Relaxed structures from a DFT study of these cases:
- Mg in place of one Ir atom in the top plane of the stepped Ir(211) surface
- Mg in place of one Ir atom 0.7 Å below the stepped Ir(211) surface
- Mg in place of one Ir atom 2.2 Å below the stepped Ir(211) surface
- Mg in place of one Ir atom 4.6 Å below the stepped Ir(211) surface

They can include metastable forms, forms that only their symmetry keeps from distorting, and reference structures, such as a clean host or a free molecule. Many lattices were held, and may come from another functional. Learned potentials proposed many of the starting structures, and made any amorphous part.

A slab (55 Ir and 1 Mg atoms), relaxed in rev-vdW-DF2 with the first 16 atoms held:
56
Lattice="8.6346 0 0 -1.7269 8.4602 0 0 0 23.7" pbc="T T F"
Ir 4.317 1.762 5.5
Ir 6.044 3.878 5.5
Ir -0.864 5.993 5.5
Ir 0.864 8.108 5.5
Ir 6.908 1.41 6.288
Ir 0 3.525 6.288
Ir 1.727 5.64 6.288
Ir 3.454 7.755 6.288
Ir 0.864 1.058 7.076
Ir 2.59 3.173 7.076
Ir 4.317 5.288 7.076
Ir 6.044 7.403 7.076
Ir 3.454 0.705 7.865
Ir 5.181 2.82 7.865
Ir 6.908 4.935 7.865
Ir 0 7.05 7.865
Ir 6.061 0.333 8.624
Ir 7.789 2.45 8.63
Ir 0.884 4.569 8.63
Ir 2.613 6.685 8.624
Ir 1.74 2.105 9.431
Ir 3.467 4.219 9.43
Ir 5.19 6.338 9.437
Ir -1.714 8.45 9.43
Ir 4.327 1.754 10.204
Ir 6.049 3.869 10.196
Ir -0.854 5.99 10.196
Ir 0.874 8.1 10.204
Ir 6.917 1.404 10.97
Ir 0.001 3.524 10.987
Ir 1.735 5.633 10.97
Ir 3.46 7.75 10.99
Ir 0.868 1.055 11.789
Ir 2.595 3.169 11.789
Ir 4.316 5.288 11.792
Ir 6.043 7.404 11.792
Ir 5.175 2.82 12.538
Ir 6.909 4.935 12.524
Ir -0.001 7.056 12.538
Ir 3.461 0.699 12.566
Ir 7.783 2.449 13.301
Ir 0.885 4.575 13.301
Ir 6.061 0.32 13.366
Ir 2.626 6.688 13.366
Ir 1.746 2.1 14.21
Ir 3.458 4.235 14.189
Ir 5.213 6.32 14.15
Ir 6.904 8.456 14.189
Ir 4.315 1.777 14.85
Ir -0.869 6.009 14.85
Ir 0.849 8.108 14.85
Ir 6.027 3.88 14.85
Ir 6.908 1.529 15.572
Ir -0.069 3.582 15.565
Ir 1.611 5.617 15.571
Mg 3.462 7.748 15.879

A slab (55 Ir and 1 Mg atoms), relaxed in rev-vdW-DF2 with the first 16 atoms held:
56
Lattice="8.6346 0 0 -1.7269 8.4602 0 0 0 23.7" pbc="T T F"
Ir 4.317 1.762 5.5
Ir 6.044 3.878 5.5
Ir -0.864 5.993 5.5
Ir 0.864 8.108 5.5
Ir 6.908 1.41 6.288
Ir 0 3.525 6.288
Ir 1.727 5.64 6.288
Ir 3.454 7.755 6.288
Ir 0.864 1.058 7.076
Ir 2.59 3.173 7.076
Ir 4.317 5.288 7.076
Ir 6.044 7.403 7.076
Ir 3.454 0.705 7.865
Ir 5.181 2.82 7.865
Ir 6.908 4.935 7.865
Ir 0 7.05 7.865
Ir 6.061 0.339 8.627
Ir 7.791 2.449 8.619
Ir 0.886 4.564 8.628
Ir 2.613 6.682 8.62
Ir 1.741 2.101 9.429
Ir 3.47 4.219 9.429
Ir 5.191 6.34 9.426
Ir -1.719 8.451 9.426
Ir 4.324 1.758 10.215
Ir 6.056 3.875 10.195
Ir -0.864 5.994 10.207
Ir 0.869 8.097 10.195
Ir 6.911 1.404 10.976
Ir 0.004 3.523 10.977
Ir 1.73 5.636 10.977
Ir 3.461 7.754 10.976
Ir 0.867 1.05 11.784
Ir 2.6 3.165 11.796
Ir 4.325 5.286 11.783
Ir 6.049 7.399 11.791
Ir 6.897 4.935 12.531
Ir -0.002 7.061 12.531
Ir 3.468 0.721 12.58
Ir 5.168 2.803 12.58
Ir 6.05 0.348 13.327
Ir 7.778 2.439 13.33
Ir 0.884 4.566 13.327
Ir 2.62 6.697 13.329
Ir 1.711 2.111 14.138
Ir 3.455 4.246 14.138
Ir 5.203 6.316 14.188
Ir -1.693 8.444 14.188
Ir 6.092 3.883 14.86
Ir -0.858 5.988 14.869
Ir 0.868 8.059 14.86
Mg 4.119 1.924 15.417
Ir 6.803 1.421 15.563
Ir -0.04 3.568 15.582
Ir 1.677 5.67 15.582
Ir 3.422 7.855 15.563

A slab (55 Ir and 1 Mg atoms), relaxed in rev-vdW-DF2 with the first 16 atoms held:
56
Lattice="8.6346 0 0 -1.7269 8.4602 0 0 0 23.7" pbc="T T F"
Ir 4.317 1.762 5.5
Ir 6.044 3.878 5.5
Ir -0.864 5.993 5.5
Ir 0.864 8.108 5.5
Ir 6.908 1.41 6.288
Ir 0 3.525 6.288
Ir 1.727 5.64 6.288
Ir 3.454 7.755 6.288
Ir 0.864 1.058 7.076
Ir 2.59 3.173 7.076
Ir 4.317 5.288 7.076
Ir 6.044 7.403 7.076
Ir 3.454 0.705 7.865
Ir 5.181 2.82 7.865
Ir 6.908 4.935 7.865
Ir 0 7.05 7.865
Ir 6.063 0.337 8.63
Ir 7.793 2.452 8.611
Ir 0.882 4.568 8.626
Ir 2.61 6.679 8.611
Ir 1.738 2.103 9.435
Ir 3.468 4.222 9.435
Ir 5.195 6.339 9.435
Ir -1.718 8.448 9.435
Ir 4.336 1.747 10.215
Ir 6.052 3.87 10.204
Ir -0.846 5.978 10.196
Ir 0.872 8.102 10.204
Ir 6.933 1.419 10.973
Ir 0.012 3.521 10.98
Ir 1.734 5.63 10.981
Ir 3.451 7.729 10.973
Ir 0.842 1.049 11.791
Ir 2.6 3.165 11.793
Ir 4.322 5.31 11.791
Ir 6.055 7.394 11.804
Ir 3.442 0.711 12.543
Ir 5.173 2.831 12.543
Ir 6.902 4.941 12.536
Ir -0.006 7.055 12.536
Mg 6.059 0.341 13.298
Ir 7.807 2.464 13.333
Ir 0.893 4.559 13.332
Ir 2.601 6.663 13.333
Ir 1.75 2.095 14.201
Ir 3.478 4.212 14.201
Ir 5.198 6.308 14.224
Ir -1.687 8.452 14.224
Ir -0.864 5.993 14.849
Ir 4.341 1.744 14.864
Ir 6.051 3.85 14.857
Ir 0.892 8.107 14.857
Ir 6.878 1.427 15.542
Ir 3.431 7.781 15.541
Ir -0.049 3.568 15.575
Ir 1.676 5.68 15.574

A slab (55 Ir and 1 Mg atoms), relaxed in rev-vdW-DF2 with the first 16 atoms held:
56
Lattice="8.6346 0 0 -1.7269 8.4602 0 0 0 23.7" pbc="T T F"
Ir 4.317 1.762 5.5
Ir 6.044 3.878 5.5
Ir -0.864 5.993 5.5
Ir 0.864 8.108 5.5
Ir 6.908 1.41 6.288
Ir 0 3.525 6.288
Ir 1.727 5.64 6.288
Ir 3.454 7.755 6.288
Ir 0.864 1.058 7.076
Ir 2.59 3.173 7.076
Ir 4.317 5.288 7.076
Ir 6.044 7.403 7.076
Ir 3.454 0.705 7.865
Ir 5.181 2.82 7.865
Ir 6.908 4.935 7.865
Ir 0 7.05 7.865
Ir 6.06 0.335 8.621
Ir 7.792 2.455 8.621
Ir 0.885 4.565 8.626
Ir 2.612 6.68 8.626
Ir 1.735 2.125 9.436
Ir 3.467 4.219 9.428
Ir 5.173 6.335 9.436
Ir -1.716 8.451 9.437
Ir 4.321 1.756 10.206
Ir 6.051 3.875 10.205
Ir -0.863 5.987 10.204
Ir 0.868 8.108 10.204
Ir 6.914 1.405 10.987
Ir -0.01 3.498 10.982
Mg 1.729 5.638 10.983
Ir 3.478 7.771 10.982
Ir 0.87 1.053 11.799
Ir 2.595 3.166 11.8
Ir 4.324 5.284 11.8
Ir 6.05 7.397 11.799
Ir 3.45 0.687 12.545
Ir 5.175 2.825 12.539
Ir 6.925 4.942 12.545
Ir -0.008 7.056 12.55
Ir 6.073 0.33 13.332
Ir 7.799 2.444 13.332
Ir 0.885 4.57 13.345
Ir 2.607 6.679 13.344
Ir 1.746 2.101 14.203
Ir 3.461 4.225 14.19
Ir 5.199 6.329 14.203
Ir -1.719 8.454 14.217
Ir 4.322 1.765 14.857
Ir 6.043 3.873 14.857
Ir -0.858 5.99 14.88
Ir 0.867 8.102 14.88
Ir 6.852 1.456 15.591
Ir -0.076 3.553 15.581
Ir 1.668 5.689 15.585
Ir 3.412 7.824 15.581
